Relaxed structures: Fm-3m Au(100) on P63mc InN(10-10)

7 cells of Au(100) on 3 of InN(10-10), with [01-3] along [1-21-3]; the film is strained by +3.8% and −1.0% in the plane and −2.5% along its normal. The learned potential PET-MAD placed the film on the substrate, for up to three pairs of terminations. DFT then relaxed up to 6 Å on each side of the interface, with the rest of the substrate held and the rest of the film rigid, and the same atoms of each slab alone.

The interface (Au42In48N48), relaxed in r2SCAN+rVV10:
138
Lattice="3.5404 5.723 0 -7.0808 5.723 0 0 0 48" pbc="T T F"
N -1.771 3.538 6.655
N 1.769 3.538 6.655
N -1.771 9.261 6.655
In -5.313 5.551 6.944
In -1.772 5.551 6.944
In 1.768 5.551 6.944
In -3.54 2.881 7.586
In 0 2.881 7.586
In -3.54 8.604 7.586
N -0.002 0.724 7.67
N -3.542 6.447 7.67
N -0.002 6.447 7.67
N -3.541 3.559 9.703
N -0.001 3.559 9.703
N -3.541 9.282 9.703
In -3.542 5.714 9.771
In -0.001 5.714 9.771
In -3.542 11.437 9.771
In -1.771 2.888 10.72
In 1.77 2.888 10.72
N -5.312 6.438 10.731
N -1.772 6.438 10.731
N 1.769 6.438 10.731
In -1.771 8.611 10.72
N -1.77 3.566 12.776
N 1.77 3.566 12.776
In -5.311 5.734 12.776
In -1.77 5.734 12.776
In 1.77 5.734 12.776
N -1.77 9.289 12.776
N 0 0.705 13.798
In -3.54 2.872 13.798
In 0 2.872 13.798
N -3.54 6.428 13.798
N 0 6.428 13.798
In -3.54 8.595 13.798
In 0 0.011 15.842
N -3.54 3.566 15.842
N 0 3.566 15.842
In -3.54 5.734 15.842
In 0 5.734 15.842
N -3.54 9.289 15.842
In -1.77 2.872 16.864
In 1.77 2.872 16.864
N -5.311 6.428 16.864
N -1.77 6.428 16.864
N 1.77 6.428 16.864
In -1.77 8.595 16.864
N -1.77 3.566 18.908
N 1.77 3.566 18.908
In -5.311 5.734 18.908
In -1.77 5.734 18.908
In 1.77 5.734 18.908
N -1.77 9.289 18.908
N 0 0.705 19.93
In -3.54 2.872 19.93
In 0 2.872 19.93
N -3.54 6.428 19.93
N 0 6.428 19.93
In -3.54 8.595 19.93
In 0 0.011 21.974
N -3.54 3.566 21.974
N 0 3.566 21.974
In -3.54 5.734 21.974
In 0 5.734 21.974
N -3.54 9.289 21.974
In -1.77 2.872 22.996
In 1.77 2.872 22.996
N -5.311 6.428 22.996
N -1.77 6.428 22.996
N 1.77 6.428 22.996
In -1.77 8.595 22.996
N -1.766 3.563 25.038
N 1.772 3.575 25.036
In -5.316 5.737 25.039
In -1.761 5.731 25.038
In 1.761 5.742 25.049
N -1.758 9.294 25.036
N -3.538 6.439 26.02
In -3.531 8.594 26.028
N -0.004 0.714 26.058
In 0.004 2.879 26.053
N -0.007 6.413 26.095
In 0.006 8.577 26.05
N -3.487 3.611 28.066
N 0.036 3.582 28.106
In 3.517 5.729 28.109
In -3.499 5.769 28.071
N -3.539 9.294 28.071
In -0.017 5.76 28.186
In -1.736 2.897 29.133
N -5.3 6.361 29.059
N 1.778 6.479 29.087
N -1.797 6.582 29.057
In -5.282 8.529 29.085
In -1.733 8.731 29.131
Au -5.135 5.235 30.993
Au 1.62 5.926 31.168
Au -2.39 6.637 31.182
Au -3.85 9.262 31.335
Au -3.375 2.944 31.387
Au -0.852 4.343 31.357
Au 0.706 2.091 31.533
Au 1.244 4.188 33.347
Au -6.884 5.691 33.297
Au -0.348 6.529 33.252
Au -4.268 7.242 33.265
Au -1.827 9.022 33.252
Au -1.397 2.331 33.354
Au -2.842 4.886 33.375
Au 0.744 2.058 35.261
Au -3.372 2.847 35.315
Au -0.809 4.466 35.323
Au -4.881 5.309 35.337
Au -2.305 6.954 35.31
Au -3.834 9.369 35.306
Au 1.716 6.117 35.36
Au -1.317 2.44 37.314
Au 1.212 4.075 37.314
Au -2.835 4.893 37.314
Au -6.881 5.71 37.314
Au -0.306 6.528 37.314
Au -4.352 7.346 37.314
Au -1.823 8.981 37.314
Au 0.703 2.024 39.333
Au -3.344 2.842 39.333
Au -0.815 4.477 39.333
Au -4.861 5.295 39.333
Au 1.714 6.112 39.333
Au -2.332 6.93 39.333
Au -3.849 9.383 39.333
Au -1.32 2.434 41.316
Au 1.208 4.069 41.316
Au -2.838 4.887 41.316
Au -6.884 5.704 41.316
Au -0.309 6.522 41.316
Au -4.355 7.339 41.316
Au -1.826 8.975 41.316

The strained slab of Fm-3m Au(100) alone (Au42), relaxed in r2SCAN+rVV10:
42
Lattice="3.5404 5.723 0 -7.0808 5.723 0 0 0 23.04" pbc="T T F"
Au 0.704 2.019 6.555
Au -3.342 2.837 6.555
Au -0.813 4.472 6.555
Au -4.859 5.29 6.555
Au 1.716 6.107 6.555
Au -2.331 6.925 6.555
Au -3.848 9.377 6.555
Au -1.319 2.428 8.52
Au 1.21 4.063 8.52
Au -2.837 4.881 8.52
Au -6.883 5.699 8.52
Au -0.308 6.516 8.52
Au -4.354 7.334 8.52
Au -1.825 8.969 8.52
Au 0.704 2.02 10.525
Au -3.342 2.837 10.525
Au -0.813 4.473 10.525
Au -4.859 5.29 10.525
Au 1.716 6.108 10.525
Au -2.331 6.925 10.525
Au -3.848 9.378 10.525
Au -1.319 2.429 12.523
Au 1.21 4.064 12.523
Au -2.836 4.882 12.523
Au -6.882 5.699 12.523
Au -0.307 6.517 12.523
Au -4.354 7.334 12.523
Au -1.825 8.969 12.523
Au 0.701 2.013 14.543
Au -3.345 2.831 14.543
Au -0.816 4.466 14.543
Au -4.862 5.283 14.543
Au 1.713 6.101 14.543
Au -2.334 6.919 14.543
Au -3.851 9.371 14.543
Au -1.322 2.423 16.526
Au 1.207 4.058 16.526
Au -2.839 4.875 16.526
Au -6.886 5.693 16.526
Au -0.31 6.511 16.526
Au -4.357 7.328 16.526
Au -1.828 8.963 16.526
